Relaxed crystal structures

Al4C3 (R-3m), relaxed in rev-vdW-DF2:
{"group": "R-3m", "cell": {"a": 3.345, "c": 25.081}, "sites": [["Al", "6c", 0, 0, 0.1299], ["Al", "6c", 0, 0, 0.2935], ["C", "3a", 0, 0, 0], ["C", "6c", 0, 0, 0.2167]]}

Rb2CN2 (C2/m), relaxed in rev-vdW-DF2:
{"group": "C2/m", "cell": {"a": 6.042, "b": 5.947, "c": 5.985, "beta": 108.65}, "sites": [["Rb", "4i", 0.3242, 0, 0.7117], ["C", "2a", 0, 0, 0], ["N", "4i", 0.155, 0, 0.1958]]}

Hf2(CN2)N2 (P-3m1), relaxed in rev-vdW-DF2:
{"group": "P-3m1", "cell": {"a": 3.518, "c": 8.045}, "sites": [["Hf", "2d", "1/3", "2/3", 0.3354], ["C", "1a", 0, 0, 0], ["N", "2c", 0, 0, 0.1533], ["N", "2d", "1/3", "2/3", 0.6055]]}

Ca2(CN2)F2 (P-3m1), relaxed in rev-vdW-DF2:
{"group": "P-3m1", "cell": {"a": 3.745, "c": 8.146}, "sites": [["Ca", "2d", "1/3", "2/3", 0.2999], ["C", "1a", 0, 0, 0], ["N", "2c", 0, 0, 0.1517], ["F", "2d", "1/3", "2/3", 0.5956]]}

Cs2Sr(CO3)2 (R-3m), relaxed in rev-vdW-DF2:
{"group": "R-3m", "cell": {"a": 5.797, "c": 19.425}, "sites": [["Cs", "6c", 0, 0, 0.2134], ["Sr", "3a", 0, 0, 0], ["C", "6c", 0, 0, 0.406], ["O", "18h", 0.1295, 0.8705, 0.5938]]}
